Relaxed crystal structures

TeS2 (R-3m), relaxed in r2SCAN+D4:
{"group": "R-3m", "cell": {"a": 3.797, "c": 18.096}, "sites": [["Te", "3a", 0, 0, 0], ["S", "6c", 0, 0, 0.2481]]}

Al2C (R-3m), relaxed in r2SCAN+D4:
{"group": "R-3m", "cell": {"a": 3.122, "c": 13.986}, "sites": [["C", "3a", 0, 0, 0], ["Al", "6c", 0, 0, 0.4064]]}

Al2C (R-3m), relaxed in r2SCAN+D4:
{"group": "R-3m", "cell": {"a": 3.051, "c": 13.59}, "sites": [["C", "3a", 0, 0, 0], ["Al", "6c", 0, 0, 0.2561]]}

PtP2 (R-3m), relaxed in r2SCAN+D4:
{"group": "R-3m", "cell": {"a": 3.76, "c": 12.627}, "sites": [["Pt", "3a", 0, 0, 0], ["P", "6c", 0, 0, 0.4153]]}

PtS2 (R-3m), relaxed in r2SCAN+rVV10:
{"group": "R-3m", "cell": {"a": 3.529, "c": 16.569}, "sites": [["Pt", "3a", 0, 0, 0], ["S", "6c", 0, 0, 0.2583]]}
